Relaxed structures from a DFT study of interstitial F at the Σ7 (321)[-111] symmetric tilt grain boundary in CsCl-type NiAl

They can include metastable forms and reference structures, such as a clean host or a free molecule. Learned potentials proposed many of the starting structures, and made any amorphous part.

A slab (Al102FNi102), relaxed in r2SCAN with the first 30 atoms held:
205
Lattice="8.267 -6.1864 0 6.6136 6.1864 0 0 0 38.38" pbc="T T F"
Al 2.469 1.008 17.353
Al 7.429 1.008 17.353
Al 12.389 1.008 17.353
Ni 3.372 -1.266 17.664
Ni 8.333 -1.266 17.664
Ni 13.293 -1.266 17.664
Al 5.861 -1.213 17.665
Al 10.822 -1.213 17.665
Al 7.515 4.973 17.665
Ni 8.164 -5.253 17.869
Ni 4.858 0.933 17.869
Ni 9.818 0.933 17.869
Al 9.157 -3.253 18.703
Ni 6.627 -3.219 18.742
Al 5.85 2.933 18.703
Al 10.81 2.933 18.703
Ni 3.32 2.967 18.742
Ni 8.281 2.967 18.742
Ni 4.914 -1.077 19.807
Ni 9.875 -1.077 19.807
Al 2.439 -1.022 19.806
Al 7.399 -1.022 19.806
Al 12.36 -1.022 19.806
Ni 6.568 5.109 19.807
Al 7.417 -4.951 20.29
Al 4.11 1.235 20.29
Al 9.071 1.235 20.29
Ni 1.628 1.28 20.394
Ni 6.588 1.28 20.394
Ni 11.548 1.28 20.394
Al 2.538 0.947 6.488
Al 7.498 0.947 6.488
Al 12.458 0.947 6.488
Ni 8.279 -5.299 6.647
Ni 4.972 0.888 6.647
Ni 9.932 0.888 6.647
Al 5.88 -1.253 7.114
Al 10.84 -1.253 7.114
Al 7.533 4.934 7.114
Ni 3.395 -1.175 7.312
Ni 8.355 -1.175 7.312
Ni 13.315 -1.175 7.312
Al 9.181 -3.418 7.82
Al 5.874 2.769 7.82
Al 10.834 2.769 7.82
Ni 6.731 -3.409 7.937
Ni 3.425 2.778 7.937
Ni 8.385 2.778 7.937
Al 4.201 0.545 8.791
Al 9.161 0.544 8.791
Al 14.121 0.544 8.791
Ni 1.712 0.557 8.776
Ni 6.672 0.557 8.776
Ni 11.632 0.557 8.775
Al 2.564 -1.673 9.488
Ni 5.052 -1.704 9.463
Al 7.524 -1.673 9.488
Ni 10.012 -1.704 9.463
Al 12.484 -1.673 9.488
Ni 6.705 4.482 9.463
Al 5.889 -3.876 10.235
Al 2.582 2.31 10.235
Al 7.542 2.31 10.235
Ni 8.383 -3.875 10.258
Ni 5.077 2.311 10.258
Ni 10.037 2.311 10.258
Al 0.901 0.083 11.031
Ni 3.378 0.084 11.031
Al 5.861 0.083 11.031
Ni 8.338 0.084 11.031
Al 10.821 0.083 11.031
Ni 13.299 0.084 11.031
Al 4.223 -2.111 11.799
Ni 6.699 -2.126 11.772
Al 9.183 -2.111 11.799
Ni 11.659 -2.126 11.772
Al 5.876 4.075 11.799
Ni 8.352 4.061 11.772
Ni 9.994 -4.313 12.544
Ni 6.687 1.873 12.544
Ni 11.647 1.873 12.544
Al 7.522 -4.327 12.554
Al 4.215 1.859 12.554
Al 9.175 1.859 12.553
Al 2.587 -0.358 13.29
Al 7.548 -0.358 13.29
Al 12.508 -0.358 13.29
Ni 5.075 -0.334 13.335
Ni 10.035 -0.334 13.336
Ni 6.728 5.853 13.336
Al 5.881 -2.556 14.078
Ni 8.361 -2.6 14.128
Al 10.841 -2.556 14.078
Ni 5.055 3.586 14.127
Al 7.535 3.631 14.078
Ni 10.015 3.587 14.127
Ni 6.631 -4.758 14.834
Ni 3.325 1.428 14.835
Ni 8.285 1.428 14.834
Al 9.154 -4.794 14.897
Al 5.847 1.392 14.897
Al 10.807 1.392 14.897
Ni 1.852 -0.789 15.54
Ni 6.812 -0.789 15.54
Ni 11.772 -0.789 15.54
Al 4.275 -0.728 15.575
Al 9.235 -0.728 15.575
Al 5.928 5.459 15.575
Ni 5.025 -3.038 16.346
Ni 9.985 -3.038 16.346
Ni 6.679 3.149 16.346
Al 7.507 -3.149 16.428
Al 4.2 3.038 16.428
Al 9.16 3.038 16.428
Ni 6.446 -2.78 21.259
Al 8.968 -2.752 21.328
Ni 11.405 -2.781 21.262
Al 4.008 -2.75 21.325
Al 5.66 3.437 21.328
Ni 8.097 3.407 21.26
Al 0.784 -0.502 21.993
Ni 3.281 -0.477 21.968
Al 5.745 -0.502 21.992
Ni 8.24 -0.478 21.967
Al 10.705 -0.504 21.991
Ni 13.2 -0.479 21.967
Ni 8.154 -4.516 22.73
Ni 4.846 1.671 22.726
Ni 9.807 1.67 22.721
Al 2.381 1.669 22.757
Al 7.34 1.669 22.75
Al 12.302 1.669 22.75
Ni 4.89 -2.285 23.538
Al 7.352 -2.288 23.515
Ni 9.849 -2.288 23.545
Al 12.313 -2.289 23.518
Ni 6.542 3.898 23.546
Al 9.005 3.899 23.514
Ni 1.586 -0.087 24.29
Al 4.058 -0.078 24.294
Ni 6.545 -0.084 24.286
Al 9.018 -0.08 24.29
Ni 11.507 -0.088 24.281
Al 13.978 -0.082 24.295
Al 8.999 -4.067 25.042
Al 5.692 2.121 25.042
Ni 8.176 2.122 25.046
Al 10.65 2.12 25.028
Ni 6.519 -4.062 25.05
Ni 3.217 2.125 25.062
Ni 3.223 -1.849 25.811
Al 5.706 -1.843 25.827
Ni 8.188 -1.847 25.816
Al 10.666 -1.848 25.831
Ni 4.877 4.332 25.822
Al 7.357 4.337 25.833
Ni 8.169 -5.824 26.604
Al 2.388 0.36 26.585
Ni 4.864 0.368 26.603
Al 7.349 0.364 26.587
Ni 9.818 0.365 26.593
Al 12.308 0.36 26.581
Ni 4.837 -3.618 27.314
Al 7.335 -3.616 27.332
Ni 9.813 -3.619 27.344
Ni 6.492 2.567 27.345
Al 8.985 2.567 27.332
Al 4.034 2.571 27.373
Al 4.054 -1.401 28.129
Ni 6.546 -1.393 28.128
Al 9.014 -1.4 28.136
Ni 11.501 -1.401 28.123
Al 5.702 4.781 28.138
Ni 8.191 4.787 28.137
Al 8.996 -5.382 28.887
Ni 3.214 0.767 28.885
Al 5.687 0.809 28.887
Ni 8.176 0.78 28.905
Al 10.651 0.805 28.872
Ni 13.146 0.782 28.882
Al 5.675 -3.174 29.564
Ni 8.142 -3.157 29.592
Al 10.641 -3.168 29.608
Al 7.347 3.014 29.579
Ni 9.814 3.024 29.586
Ni 4.873 3.055 29.707
Ni 4.907 -0.944 30.427
Ni 9.854 -0.928 30.425
Ni 6.553 5.226 30.434
Al 2.397 -0.943 30.546
Al 12.3 -0.942 30.494
Al 7.349 -0.935 30.553
Ni 11.49 1.288 31.046
Ni 1.557 1.282 31.063
Ni 6.518 1.321 31.064
Al 4.037 1.212 31.21
Al 7.354 -4.991 31.255
Al 9.016 1.203 31.267
Ni 6.457 -2.838 31.706
Ni 8.159 3.349 31.708
Ni 11.36 -2.82 31.769
Al 4.035 -2.773 31.877
Al 8.969 -2.769 31.877
Al 5.781 3.458 32.005
F 4.715 3.727 33.314

A slab (Al102FNi102), relaxed in r2SCAN with the first 30 atoms held:
205
Lattice="8.267 -6.1864 0 6.6136 6.1864 0 0 0 38.38" pbc="T T F"
Al 2.469 1.008 17.353
Al 7.429 1.008 17.353
Al 12.389 1.008 17.353
Ni 3.372 -1.266 17.664
Ni 8.333 -1.266 17.664
Ni 13.293 -1.266 17.664
Al 5.861 -1.213 17.665
Al 10.822 -1.213 17.665
Al 7.515 4.973 17.665
Ni 8.164 -5.253 17.869
Ni 4.858 0.933 17.869
Ni 9.818 0.933 17.869
Al 9.157 -3.253 18.703
Ni 6.627 -3.219 18.742
Al 5.85 2.933 18.703
Al 10.81 2.933 18.703
Ni 3.32 2.967 18.742
Ni 8.281 2.967 18.742
Ni 4.914 -1.077 19.807
Ni 9.875 -1.077 19.807
Al 2.439 -1.022 19.806
Al 7.399 -1.022 19.806
Al 12.36 -1.022 19.806
Ni 6.568 5.109 19.807
Al 7.417 -4.951 20.29
Al 4.11 1.235 20.29
Al 9.071 1.235 20.29
Ni 1.628 1.28 20.394
Ni 6.588 1.28 20.394
Ni 11.548 1.28 20.394
F 6.819 -4.999 5.053
Al 12.437 0.952 6.431
Al 2.582 0.945 6.468
Al 7.509 0.932 6.493
Ni 8.381 -5.324 6.584
Ni 5.002 0.866 6.652
Ni 9.937 0.881 6.661
Al 5.902 -1.281 7.118
Al 10.844 -1.273 7.097
Al 7.555 4.907 7.144
Ni 3.416 -1.179 7.312
Ni 8.365 -1.187 7.32
Ni 13.302 -1.211 7.359
Al 9.186 -3.423 7.819
Al 5.892 2.751 7.827
Al 10.851 2.772 7.823
Ni 3.439 2.768 7.943
Ni 8.406 2.759 7.942
Ni 6.733 -3.416 8.006
Al 14.145 0.542 8.747
Ni 1.719 0.56 8.734
Ni 11.669 0.556 8.73
Al 4.213 0.535 8.793
Ni 6.688 0.544 8.782
Al 9.18 0.531 8.803
Al 2.573 -1.677 9.489
Ni 5.061 -1.702 9.486
Al 7.542 -1.675 9.502
Ni 10.034 -1.708 9.457
Al 12.49 -1.686 9.511
Ni 6.711 4.47 9.48
Al 5.899 -3.888 10.248
Al 2.59 2.297 10.233
Al 7.559 2.302 10.24
Ni 8.391 -3.888 10.255
Ni 5.091 2.298 10.26
Ni 10.055 2.306 10.255
Al 0.919 0.077 11.017
Ni 3.399 0.074 11.034
Al 5.878 0.078 11.041
Ni 8.359 0.08 11.04
Al 10.842 0.078 11.022
Ni 13.322 0.077 11.009
Al 4.234 -2.117 11.805
Ni 6.713 -2.132 11.784
Al 9.197 -2.119 11.796
Ni 11.668 -2.134 11.777
Al 5.888 4.069 11.804
Ni 8.364 4.058 11.781
Ni 10.005 -4.325 12.536
Ni 6.699 1.869 12.549
Ni 11.66 1.864 12.539
Al 7.534 -4.337 12.552
Al 4.226 1.851 12.556
Al 9.189 1.853 12.556
Al 2.599 -0.36 13.292
Al 7.561 -0.362 13.294
Al 12.519 -0.361 13.283
Ni 5.091 -0.34 13.346
Ni 10.047 -0.34 13.335
Ni 6.743 5.847 13.335
Al 5.888 -2.563 14.081
Ni 8.365 -2.606 14.127
Al 10.846 -2.562 14.078
Ni 5.061 3.584 14.127
Al 7.542 3.627 14.082
Ni 10.02 3.583 14.126
Ni 6.638 -4.763 14.829
Ni 3.329 1.425 14.838
Ni 8.29 1.425 14.839
Al 9.16 -4.797 14.895
Al 5.852 1.39 14.9
Al 10.815 1.389 14.894
Ni 1.857 -0.791 15.541
Ni 6.816 -0.792 15.54
Ni 11.777 -0.792 15.537
Al 4.278 -0.731 15.577
Al 9.24 -0.732 15.573
Al 5.932 5.457 15.574
Ni 5.026 -3.04 16.347
Ni 9.987 -3.04 16.347
Ni 6.681 3.148 16.347
Al 7.509 -3.151 16.428
Al 4.202 3.037 16.428
Al 9.164 3.036 16.428
Al 4.008 -2.751 21.327
Ni 6.446 -2.78 21.26
Al 8.968 -2.751 21.327
Ni 11.406 -2.78 21.26
Al 5.662 3.436 21.327
Ni 8.099 3.406 21.26
Al 0.785 -0.502 21.992
Ni 3.281 -0.479 21.967
Al 5.745 -0.503 21.992
Ni 8.242 -0.479 21.967
Al 10.706 -0.503 21.992
Ni 13.201 -0.479 21.967
Ni 8.153 -4.516 22.727
Ni 4.847 1.671 22.727
Ni 9.807 1.671 22.727
Al 2.382 1.668 22.752
Al 7.342 1.668 22.751
Al 12.302 1.668 22.751
Ni 4.891 -2.287 23.543
Al 7.354 -2.288 23.515
Ni 9.851 -2.287 23.543
Al 12.314 -2.288 23.515
Ni 6.545 3.9 23.543
Al 9.007 3.898 23.515
Ni 1.59 -0.088 24.286
Al 4.061 -0.08 24.293
Ni 6.551 -0.088 24.285
Al 9.022 -0.08 24.293
Ni 11.511 -0.088 24.286
Al 13.982 -0.08 24.293
Al 9.001 -4.069 25.035
Al 5.694 2.118 25.035
Al 10.654 2.118 25.035
Ni 6.524 -4.064 25.051
Ni 3.217 2.123 25.051
Ni 8.177 2.123 25.051
Ni 3.232 -1.85 25.814
Al 5.712 -1.847 25.832
Ni 8.192 -1.85 25.814
Al 10.673 -1.847 25.832
Ni 4.885 4.337 25.814
Al 7.366 4.339 25.832
Ni 8.177 -5.825 26.602
Al 2.397 0.359 26.587
Ni 4.87 0.361 26.602
Al 7.357 0.359 26.587
Ni 9.83 0.361 26.602
Al 12.317 0.359 26.587
Ni 4.846 -3.622 27.323
Al 7.337 -3.622 27.339
Ni 9.806 -3.622 27.323
Al 4.03 2.565 27.339
Ni 6.5 2.564 27.323
Al 8.991 2.565 27.339
Al 4.062 -1.402 28.135
Ni 6.555 -1.398 28.135
Al 9.022 -1.402 28.135
Ni 11.515 -1.398 28.135
Al 5.715 4.784 28.136
Ni 8.208 4.789 28.135
Al 9.005 -5.383 28.884
Ni 3.23 0.772 28.905
Al 5.698 0.804 28.884
Ni 8.19 0.772 28.905
Al 10.659 0.804 28.884
Ni 13.15 0.772 28.905
Al 5.678 -3.172 29.575
Ni 8.151 -3.157 29.598
Al 10.638 -3.172 29.575
Ni 4.845 3.029 29.598
Al 7.332 3.015 29.575
Ni 9.805 3.029 29.598
Ni 4.911 -0.94 30.438
Ni 9.871 -0.94 30.438
Ni 6.564 5.246 30.438
Al 2.4 -0.944 30.556
Al 7.36 -0.944 30.556
Al 12.32 -0.944 30.556
Ni 1.574 1.298 31.057
Ni 6.534 1.298 31.057
Ni 11.494 1.298 31.057
Al 7.366 -4.971 31.259
Al 4.06 1.215 31.259
Al 9.02 1.215 31.259
Ni 6.457 -2.832 31.721
Ni 11.417 -2.832 31.721
Ni 8.11 3.355 31.721
Al 4.023 -2.768 31.886
Al 8.983 -2.768 31.886
Al 5.676 3.418 31.886

A slab (Al102FNi102), relaxed in r2SCAN with the first 30 atoms held:
205
Lattice="8.267 -6.1864 0 6.6136 6.1864 0 0 0 38.38" pbc="T T F"
Al 2.469 1.008 17.353
Al 7.429 1.008 17.353
Al 12.389 1.008 17.353
Ni 3.372 -1.266 17.664
Ni 8.333 -1.266 17.664
Ni 13.293 -1.266 17.664
Al 5.861 -1.213 17.665
Al 10.822 -1.213 17.665
Al 7.515 4.973 17.665
Ni 8.164 -5.253 17.869
Ni 4.858 0.933 17.869
Ni 9.818 0.933 17.869
Al 9.157 -3.253 18.703
Ni 6.627 -3.219 18.742
Al 5.85 2.933 18.703
Al 10.81 2.933 18.703
Ni 3.32 2.967 18.742
Ni 8.281 2.967 18.742
Ni 4.914 -1.077 19.807
Ni 9.875 -1.077 19.807
Al 2.439 -1.022 19.806
Al 7.399 -1.022 19.806
Al 12.36 -1.022 19.806
Ni 6.568 5.109 19.807
Al 7.417 -4.951 20.29
Al 4.11 1.235 20.29
Al 9.071 1.235 20.29
Ni 1.628 1.28 20.394
Ni 6.588 1.28 20.394
Ni 11.548 1.28 20.394
Al 2.546 0.943 6.489
Al 7.506 0.943 6.488
Al 12.466 0.943 6.488
Ni 8.287 -5.303 6.647
Ni 4.98 0.883 6.647
Ni 9.94 0.883 6.647
Al 5.888 -1.257 7.115
Al 10.848 -1.257 7.115
Al 7.541 4.929 7.115
Ni 3.403 -1.179 7.312
Ni 8.363 -1.179 7.312
Ni 13.323 -1.179 7.312
Al 9.188 -3.422 7.821
Al 5.882 2.765 7.821
Al 10.842 2.765 7.821
Ni 6.739 -3.413 7.938
Ni 3.433 2.774 7.938
Ni 8.393 2.774 7.938
Al 4.208 0.541 8.792
Al 9.168 0.541 8.792
Al 14.128 0.541 8.792
Ni 1.719 0.553 8.776
Ni 6.679 0.553 8.776
Ni 11.64 0.553 8.776
Al 2.571 -1.677 9.488
Ni 5.059 -1.708 9.464
Al 7.531 -1.677 9.488
Ni 10.019 -1.708 9.464
Al 12.491 -1.677 9.488
Ni 6.712 4.478 9.464
Al 5.895 -3.88 10.235
Al 2.588 2.307 10.235
Al 7.549 2.307 10.235
Ni 8.39 -3.879 10.258
Ni 5.083 2.308 10.258
Ni 10.043 2.308 10.258
Al 0.907 0.08 11.031
Ni 3.384 0.081 11.032
Al 5.867 0.08 11.031
Ni 8.344 0.081 11.032
Al 10.827 0.08 11.031
Ni 13.305 0.081 11.032
Al 4.228 -2.114 11.799
Ni 6.704 -2.129 11.773
Al 9.188 -2.114 11.799
Ni 11.664 -2.129 11.773
Al 5.881 4.072 11.799
Ni 8.358 4.058 11.773
Ni 9.999 -4.316 12.544
Ni 6.692 1.871 12.544
Ni 11.652 1.871 12.544
Al 7.526 -4.33 12.554
Al 4.22 1.856 12.554
Al 9.18 1.856 12.554
Al 2.591 -0.36 13.29
Al 7.552 -0.36 13.29
Al 12.512 -0.36 13.29
Ni 5.079 -0.336 13.336
Ni 10.039 -0.336 13.336
Ni 6.733 5.85 13.336
Al 5.884 -2.558 14.079
Ni 8.364 -2.602 14.127
Al 10.844 -2.557 14.078
Ni 5.057 3.585 14.127
Al 7.538 3.629 14.079
Ni 10.018 3.585 14.128
Ni 6.634 -4.76 14.835
Ni 3.327 1.427 14.835
Ni 8.287 1.427 14.834
Al 9.156 -4.796 14.897
Al 5.849 1.391 14.897
Al 10.81 1.391 14.897
Ni 1.854 -0.79 15.54
Ni 6.814 -0.79 15.54
Ni 11.774 -0.791 15.54
Al 4.277 -0.729 15.575
Al 9.237 -0.729 15.575
Al 5.93 5.457 15.575
Ni 5.026 -3.038 16.346
Ni 9.987 -3.038 16.346
Ni 6.68 3.148 16.346
Al 7.508 -3.149 16.428
Al 4.201 3.037 16.428
Al 9.161 3.037 16.428
Al 4.007 -2.751 21.328
Ni 6.445 -2.781 21.262
Ni 11.404 -2.779 21.26
Al 8.967 -2.75 21.328
Al 5.661 3.437 21.325
Ni 8.099 3.407 21.259
Al 0.784 -0.501 21.992
Ni 3.279 -0.478 21.967
Al 5.745 -0.504 21.991
Ni 8.24 -0.478 21.967
Al 10.704 -0.502 21.993
Ni 13.201 -0.477 21.968
Ni 8.153 -4.515 22.726
Ni 4.847 1.67 22.721
Ni 9.807 1.671 22.731
Al 2.38 1.67 22.751
Al 7.341 1.67 22.75
Al 12.301 1.669 22.757
Ni 4.889 -2.287 23.545
Al 7.352 -2.289 23.519
Ni 9.849 -2.288 23.546
Al 12.312 -2.287 23.514
Ni 6.543 3.903 23.538
Al 9.005 3.9 23.515
Ni 1.585 -0.083 24.286
Al 4.058 -0.079 24.29
Ni 6.547 -0.087 24.281
Al 9.018 -0.081 24.295
Ni 11.506 -0.087 24.29
Al 13.978 -0.077 24.294
Al 8.998 -4.065 25.042
Ni 3.216 2.123 25.046
Al 5.689 2.12 25.028
Al 10.652 2.121 25.042
Ni 6.524 -4.061 25.062
Ni 8.173 2.126 25.05
Ni 8.184 -1.853 25.823
Ni 3.228 -1.846 25.816
Al 5.706 -1.847 25.831
Al 10.663 -1.848 25.834
Ni 4.876 4.338 25.811
Al 7.359 4.344 25.828
Ni 8.171 -5.817 26.604
Al 2.389 0.365 26.587
Ni 4.857 0.366 26.593
Al 7.348 0.361 26.581
Ni 9.822 0.364 26.604
Al 12.309 0.361 26.586
Ni 4.853 -3.618 27.344
Ni 9.799 -3.618 27.346
Al 4.025 2.567 27.332
Ni 6.49 2.57 27.314
Al 8.988 2.571 27.332
Al 7.341 -3.615 27.373
Al 4.053 -1.399 28.136
Ni 6.541 -1.4 28.123
Al 9.009 -1.404 28.139
Ni 11.497 -1.398 28.138
Al 5.707 4.787 28.129
Ni 8.199 4.795 28.128
Al 8.993 -5.377 28.888
Ni 3.216 0.781 28.905
Al 5.691 0.806 28.872
Ni 8.185 0.784 28.882
Al 10.65 0.805 28.888
Ni 13.135 0.768 28.885
Al 5.681 -3.167 29.608
Al 10.653 -3.171 29.58
Ni 4.854 3.025 29.586
Al 7.329 3.014 29.564
Ni 9.795 3.031 29.592
Ni 8.18 -3.131 29.707
Ni 9.86 -0.959 30.434
Ni 4.894 -0.927 30.425
Ni 6.561 5.243 30.427
Al 7.34 -0.94 30.494
Al 12.317 -0.943 30.547
Al 2.389 -0.934 30.553
Ni 6.53 1.289 31.046
Ni 1.558 1.322 31.065
Ni 11.478 1.283 31.063
Al 7.343 -4.973 31.21
Al 4.056 1.204 31.267
Al 9.008 1.197 31.256
Ni 11.466 -2.836 31.709
Ni 8.111 3.35 31.706
Ni 6.4 -2.818 31.769
Al 4.009 -2.768 31.877
Al 5.688 3.414 31.878
Al 9.087 -2.728 32.005
F 8.021 -2.458 33.315
